Relaxed structures from a DFT study of an O vacancy near the interface of Al2O3 on cation-terminated In0.5Ga0.5As(001)

They can include metastable forms and reference structures, such as a clean host or a free molecule. Learned potentials proposed many of the starting structures, and made any amorphous part.

A periodic cell (Al116As96Ga56H4In56O195, charge +2), relaxed in HSE06:
523
Lattice="11.849 11.7451 0 -11.849 11.7451 0 0.4268 0.5867 31.418" pbc="T T T"
In -5.304 5.606 0.018
In -11.399 11.833 0.009
Ga -2.759 3.103 0.114
O -4.023 10.531 0.119
In 0.462 11.814 0.1
Ga -2.783 14.809 0.131
In -5.369 17.221 0.109
Ga 2.622 3.238 0.228
O 7.414 10.38 0.159
In -0.415 6.584 0.279
Ga 2.726 15.016 0.325
In 5.985 11.881 0.363
In 0.143 17.645 0.353
In -5.727 11.762 0.462
Ga 8.758 9.243 0.707
Ga -8.919 9.159 0.825
Ga -2.9 9.231 0.821
Ga 2.944 9.197 0.855
As 4.421 16.474 1.539
As 4.356 4.647 1.552
As 7.626 13.49 1.618
As -1.581 4.689 1.658
As 10.464 10.644 1.707
As -4.216 13.492 1.684
As -1.615 16.345 1.727
As -4.275 19.087 1.727
As -4.308 7.415 1.758
As 1.586 7.456 1.789
As -10.203 13.345 1.814
As 1.661 13.391 1.838
As -1.313 10.725 1.877
As 1.628 19.173 1.857
As -7.422 10.593 2.023
As 4.426 10.655 2.032
In 0.049 3.182 3.112
In -5.931 14.949 3.115
In 5.955 14.958 3.084
Ga 3.106 6.059 3.195
In 6.035 8.935 3.217
Ga 9.004 12.012 3.16
Ga -2.825 12.053 3.247
In 0.028 14.874 3.214
In 0.008 20.801 3.233
Ga -2.941 6.038 3.261
In -5.84 8.92 3.281
In 0.1 9.073 3.298
Ga -2.929 17.794 3.303
Ga 3.159 17.796 3.25
Ga -8.865 12.046 3.396
Ga 3.002 12.073 3.432
As 1.689 4.596 4.621
As -4.212 10.488 4.633
As 7.642 10.483 4.609
As 1.702 16.335 4.643
As -1.544 1.759 4.651
As -4.31 4.582 4.69
As -1.527 7.546 4.674
As 4.372 7.578 4.693
As -10.207 10.465 4.731
As -7.404 13.489 4.728
As 4.471 13.527 4.728
As -4.317 16.323 4.697
As -1.528 19.286 4.7
As -7.471 7.561 4.765
As 1.676 10.512 4.795
As -1.55 13.506 4.768
In 0.042 0.262 6.128
In 0.109 6.088 6.114
Ga -2.873 9.036 6.147
In -5.811 11.948 6.135
In 6.048 11.952 6.118
In 0.122 17.829 6.134
Ga -2.908 3.158 6.167
Ga 3.038 3.189 6.167
In -5.836 6.087 6.188
In 5.987 6.111 6.155
Ga -8.838 9.043 6.22
Ga 3.052 9.049 6.219
Ga 8.963 9.046 6.154
In 0.054 11.999 6.204
Ga -2.925 14.934 6.22
Ga 3.055 14.935 6.191
As 1.663 1.707 7.606
As -1.51 4.64 7.595
As 4.398 4.653 7.63
As -4.247 7.587 7.624
As 1.668 7.563 7.629
As 7.587 7.588 7.616
As -7.435 10.522 7.623
As -1.535 10.507 7.635
As 4.439 10.53 7.629
As 10.322 10.524 7.611
As 7.6 13.424 7.634
As 1.68 13.464 7.64
As -1.51 16.404 7.622
As -4.265 13.427 7.653
As 4.406 16.395 7.656
As 1.658 19.307 7.654
In 0.071 3.174 9.089
Ga -2.862 6.116 9.075
Ga 3.042 6.112 9.1
In -5.854 9.047 9.102
In 0.066 9.039 9.091
In 6.004 9.052 9.112
Ga -8.811 11.995 9.085
Ga -2.883 11.972 9.12
Ga 3.054 11.992 9.098
Ga 8.973 11.974 9.111
In -5.854 14.929 9.099
In 0.073 14.926 9.108
In 6.012 14.915 9.1
Ga -2.872 17.878 9.085
Ga 3.045 17.858 9.117
In 0.052 20.799 9.092
As -4.232 4.663 10.546
As -10.197 10.529 10.541
As 1.657 10.524 10.54
As -4.24 16.414 10.546
As 1.653 4.669 10.552
As -1.506 7.562 10.571
As 4.418 7.558 10.57
As -4.253 10.503 10.574
As 7.607 10.507 10.576
As -1.508 13.445 10.578
As 10.344 13.446 10.574
As -7.451 13.467 10.558
As 4.411 13.465 10.568
As 1.655 16.419 10.568
As -1.513 19.32 10.577
As 4.421 19.306 10.577
Ga 3.026 3.211 11.999
Ga -2.89 9.015 12.03
Ga 3.005 9.027 11.976
Ga 8.958 9.023 12.042
In -5.811 12.031 12.016
In 6.047 12.028 12.024
Ga -2.865 14.958 12.013
Ga 3.031 14.954 12.004
Ga 8.989 14.956 12.016
Ga 3.004 20.776 11.977
In 0.094 6.124 12.077
In 6.045 6.128 12.066
In 0.089 11.979 12.063
In 11.936 11.983 12.066
In 0.09 17.879 12.081
In 6.051 17.869 12.065
As -7.454 10.502 13.361
As 4.396 10.499 13.361
As 1.651 1.797 13.483
As -1.487 4.634 13.54
As 4.416 4.645 13.48
As 1.663 7.626 13.547
As -1.535 10.476 13.489
As 10.315 10.481 13.496
As -4.23 13.535 13.483
As 1.652 13.54 13.483
As 7.623 13.536 13.489
As -1.491 16.382 13.538
As 4.419 16.391 13.482
As -4.199 7.563 13.576
As -4.203 19.311 13.579
As 1.664 19.376 13.55
Ga -8.774 12.008 14.766
Ga 3.074 12.004 14.766
Ga 3.059 6.111 14.936
In -5.859 9.129 14.88
In 5.987 9.13 14.886
Ga -2.862 12.024 14.891
Ga 8.99 12.028 14.898
Ga 3.061 17.857 14.937
In -0.038 8.99 15.048
In -5.874 14.935 14.993
In 5.976 14.935 14.995
In 0.087 3.214 15.085
Ga -2.823 6.054 15.071
In 0.083 14.959 15.082
Ga -2.827 17.798 15.07
In -0.036 20.741 15.052
As -10.254 10.702 16.222
As 1.592 10.698 16.22
As -4.398 10.753 16.307
As 7.448 10.758 16.309
As -7.328 13.219 16.335
As 4.513 13.224 16.335
As 4.502 7.565 16.378
As 4.508 19.308 16.376
As 1.767 4.694 16.485
As -1.48 13.341 16.48
As 10.373 13.343 16.485
As -4.21 16.279 16.526
As 7.639 16.283 16.525
As 1.762 16.441 16.483
As -1.452 7.439 16.674
As -1.456 19.188 16.671
Ga 2.901 9.053 17.413
Ga 2.907 20.798 17.407
Ga -3.086 9.105 17.498
Ga 8.762 9.109 17.495
Ga -8.761 14.656 17.634
Ga 3.078 14.658 17.637
In -5.425 6.449 17.794
In -5.428 18.194 17.786
In 0.425 0.517 18.007
In 0.42 12.258 18.002
Ga -2.974 14.567 18.003
Ga 8.875 14.575 17.995
O 1.543 7.995 18.171
O 1.543 19.744 18.164
In 0.499 6.191 18.287
In -5.743 12.14 18.277
In 6.095 12.148 18.274
In 0.492 17.942 18.278
O -4.457 8.156 18.4
O 7.385 8.161 18.393
O 1.638 2.133 18.594
O 1.631 13.875 18.599
O -3.992 13.243 18.937
O 7.852 13.25 18.926
H -2.203 3.709 19.023
O -7.497 15.084 18.954
O 4.342 15.088 18.957
H -2.201 15.452 19.023
O -8.999 10.022 19.087
O 2.839 10.022 19.092
O -3.076 10.156 19.122
O 8.773 10.158 19.123
O 3.408 6.033 19.518
O 3.406 17.779 19.517
Al 1.38 8.984 19.598
O -7.472 12.456 19.607
O 4.368 12.46 19.609
Al 1.387 20.739 19.587
Al 7.237 9.305 19.747
O -6.088 10.261 19.677
O 5.751 10.264 19.679
O 0.762 4.648 19.768
Al 4.608 4.845 19.79
Al -4.602 9.299 19.759
O 0.744 16.387 19.757
Al 4.606 16.594 19.794
O -5.752 17.583 19.785
O 6.097 17.582 19.794
O -0.304 21.104 19.848
O -0.309 9.357 19.855
O -0.189 11.783 19.925
O 11.671 11.784 19.932
Al 1.191 2.98 20.073
Al -1.634 10.641 20.123
Al 10.222 10.648 20.117
Al -7.773 10.798 20.139
Al 4.064 10.801 20.14
Al 1.177 14.722 20.076
O -0.014 6.983 20.482
O -0.036 18.723 20.473
Al -7.435 14.004 20.577
Al 4.399 14.014 20.575
Al 8.053 13.244 20.738
O -0.339 2.519 20.826
Al -3.798 13.235 20.755
O -0.349 14.262 20.842
O -5.535 13.965 20.915
O 6.309 13.973 20.907
O 2.307 20.081 20.948
Al 3.14 6.832 20.991
O 2.312 8.34 20.959
Al 3.138 18.575 20.991
O 2.638 2.951 21.096
O -2.241 12.245 21.122
O 9.612 12.253 21.11
O 2.623 14.704 21.103
Al 0.509 5.537 21.25
O -4.615 8.22 21.204
O 7.232 8.22 21.194
Al 0.499 17.28 21.235
Al 6.235 6.721 21.343
Al -0.801 8.356 21.345
Al -0.796 20.104 21.336
Al -5.609 6.724 21.354
O -2.219 9.546 21.415
O -7.049 15.786 21.379
O 4.787 15.788 21.384
O -2.213 21.295 21.41
O -3.24 14.86 21.506
O 8.611 14.861 21.496
Al -0.393 12.586 21.598
Al 11.465 12.601 21.605
O -8.617 10.646 21.795
O 3.218 10.655 21.801
Al -1.508 3.305 21.939
O -4.457 11.959 21.947
O 7.392 11.965 21.924
Al -5.099 15.451 21.907
Al 6.755 15.457 21.902
O 2.176 5.686 22.005
O 4.595 6.953 21.984
Al -1.515 15.05 21.952
O 2.157 17.433 21.992
O 4.593 18.698 21.985
O -0.836 4.925 22.237
O -7.502 12.97 22.181
O 4.34 12.979 22.175
O -0.838 16.677 22.241
Al 3.115 4.096 22.436
O -10.567 12.684 22.389
O 1.265 12.699 22.385
Al 3.102 15.856 22.44
O -4.863 17.206 22.352
O 6.981 17.202 22.357
O -1.911 7.403 22.485
Al -3.312 8.565 22.499
O 0.378 9.067 22.529
Al 2.192 9.278 22.468
O -1.911 19.16 22.495
Al -3.317 20.314 22.471
O 0.388 20.808 22.52
Al 2.204 21.019 22.455
Al -5.82 12.87 22.613
Al 6.027 12.883 22.577
Al -2.826 11.513 22.816
Al 9.024 11.526 22.788
Al -8.936 12.135 22.814
Al 2.898 12.155 22.8
O -0.943 11.466 23.026
O 10.903 11.458 23.015
O -0.806 2.347 23.259
O -0.815 14.126 23.292
O -5.273 14.474 23.367
O 6.576 14.47 23.357
Al -1.507 6.042 23.494
Al -1.506 17.79 23.491
O 1.65 3.764 23.615
O 2.916 8.12 23.635
O 8.571 9.99 23.644
O 1.637 15.529 23.632
O 2.924 19.871 23.627
O 4.202 4.782 23.688
O -3.25 9.972 23.672
O 4.181 16.545 23.697
Al 1.069 2.082 23.782
Al 3.827 6.575 23.762
O 7.635 7.714 23.848
Al -0.009 10.24 23.811
Al 1.045 13.844 23.78
Al 3.852 18.344 23.772
Al 0.012 21.992 23.786
O -4.202 7.696 23.852
Al -4.474 5.984 24.031
O -2.963 12.918 23.983
O 8.885 12.914 23.972
Al -4.484 17.738 24.021
O 1.821 10.348 24.07
O 1.834 22.1 24.056
O -2.833 5.175 24.251
O 6.204 12.231 24.347
O 2.81 13.081 24.341
O -2.836 16.949 24.265
O -5.641 12.241 24.386
O -9.017 13.056 24.36
O -0.042 6.375 24.451
O -0.075 18.128 24.502
Al -4.47 13.545 24.602
Al 7.376 13.54 24.586
Al 1.228 5.115 24.736
O 5.276 6.819 24.745
Al 1.223 16.879 24.751
O 5.286 18.563 24.768
Al -1.504 13.467 24.924
Al 10.35 13.459 24.906
Al -3.62 8.951 25.103
Al 2.417 8.996 25.088
Al 8.242 8.971 25.052
Al 2.454 20.758 25.08
O 0.272 1.496 25.24
O -0.773 9.572 25.247
Al -6.783 16.499 25.247
Al 5.07 16.519 25.245
O -0.787 21.317 25.207
O 2.68 5.938 25.264
O 0.273 13.26 25.255
O -5.006 16.6 25.267
O 6.848 16.566 25.255
O 2.664 17.714 25.284
O -5.448 9.574 25.411
O 6.39 9.575 25.507
O -2.321 7.562 25.574
O -2.348 19.335 25.592
Al -3.284 4.137 25.726
Al -0.398 7.783 25.718
Al -3.286 15.918 25.742
Al -0.385 19.559 25.727
O -1.591 3.365 25.795
Al 6.043 11.289 25.809
O -1.588 15.148 25.836
Al -6.405 8.184 25.904
Al 5.391 8.162 25.866
Al -5.736 11.259 25.858
Al -8.122 13.268 25.878
Al 3.683 13.32 25.856
O -7.212 14.862 25.969
O 4.623 14.874 25.969
O 7.844 14.25 26.084
O -3.985 14.296 26.07
O 1.296 8.331 26.235
O 3.763 8.816 26.198
O 1.303 20.094 26.206
O 3.778 20.556 26.202
O 1.059 4.339 26.331
O -2.04 12.279 26.311
O 9.776 12.251 26.305
O 1.035 16.137 26.359
O -7.229 11.872 26.547
O 4.574 11.921 26.522
Al 10.382 10.546 26.645
O -3.191 9.717 26.69
O 8.67 9.734 26.669
Al -1.505 10.524 26.701
Al 0.77 1.115 26.849
Al 0.765 12.846 26.853
O 4.565 17.187 26.935
Al 2.654 5.143 27.021
O 4.563 5.448 26.952
Al 2.637 16.937 27.033
O 0.298 22.968 27.011
Al -0.413 3.691 27.103
Al -2.406 6.634 27.07
O -0.64 6.575 27.066
O -5.217 7.5 27.084
O 6.582 7.516 27.098
O 0.301 11.221 27.071
O -9.421 13.284 27.125
O 2.409 13.336 27.121
Al -0.406 15.456 27.129
Al -2.416 18.408 27.066
O 6.911 12.019 27.198
O -4.862 12.077 27.212
O -0.672 18.451 27.177
O -3.053 5.012 27.284
O -3.093 16.836 27.303
Al 8.444 12.95 27.381
Al -3.35 13.04 27.378
Al 2.676 8.171 27.617
Al 2.668 19.905 27.585
Al -6.968 15.454 27.728
Al 4.86 15.516 27.72
Al 7.718 8.733 27.788
O -0.31 2.085 27.885
O -0.243 13.874 27.923
O 2.029 6.512 28.02
Al -4.139 8.845 28.027
O 1.953 18.281 28.04
Al 5.668 18.117 28.134
O -0.894 21.169 28.11
O 3.139 3.856 28.214
Al 5.613 6.355 28.177
O -0.955 9.474 28.21
O 3.106 15.652 28.222
Al -6.399 12.178 28.348
Al 5.4 12.318 28.314
O 4.336 7.799 28.407
O 6.323 16.383 28.449
O 4.227 19.37 28.388
Al 0.348 6.225 28.455
O -2.923 7.464 28.468
O -5.686 9.72 28.481
O -6.905 13.891 28.465
O 4.905 13.979 28.499
O -3.014 14.432 28.528
O -5.545 16.378 28.459
Al 0.314 18.027 28.538
O -2.929 19.348 28.454
Al 0.425 10.445 28.617
O 8.831 14.325 28.556
Al 0.437 22.218 28.561
O -0.067 4.518 28.692
O 2.035 9.582 28.687
Al 8.05 15.918 28.723
Al -3.825 15.954 28.746
O -0.099 16.322 28.74
O 2.018 21.331 28.653
Al -8.736 13.745 28.76
Al 3.074 13.807 28.752
O 9.124 11.91 28.865
O -2.601 12.076 28.852
O 6.83 9.565 29.037
O -8.094 11.947 29.143
O 3.736 11.976 29.094
Al -1.26 13.149 29.239
Al 10.453 13.13 29.199
Al -1.604 20.139 29.332
Al -1.787 8.48 29.45
Al -6.591 8.59 29.434
O -3.323 9.514 29.499
Al 5.414 8.564 29.596
O -0.324 7.215 29.677
Al -8.77 10.511 29.747
Al 3.112 10.531 29.745
O -0.052 11.795 29.722
O -0.117 23.514 29.664
O 6.156 6.981 29.837
O -5.648 7.11 29.767
Al 7.92 10.922 29.793
Al -3.786 11.147 29.768
O -5.315 12.067 29.83
O 6.464 12.07 29.753
O 1.724 2.122 29.894
O 1.751 13.936 29.948
O -0.318 18.996 29.899
Al 0.608 3.502 30.009
Al 0.618 15.27 30.011
O 9.366 9.481 30.321
O -3.526 4.699 30.437
O -3.53 16.448 30.468
O -0.99 2.644 30.551
O -7.631 9.406 30.565
O 4.323 9.495 30.573
O -0.952 14.426 30.575
H -7.736 14.948 30.678
H 4.121 14.996 30.679
O 1.508 16.445 31.044
O 1.465 4.598 31.072
O -1.383 8.769 31.189
O -9.699 10.765 31.216
O 2.203 10.804 31.219
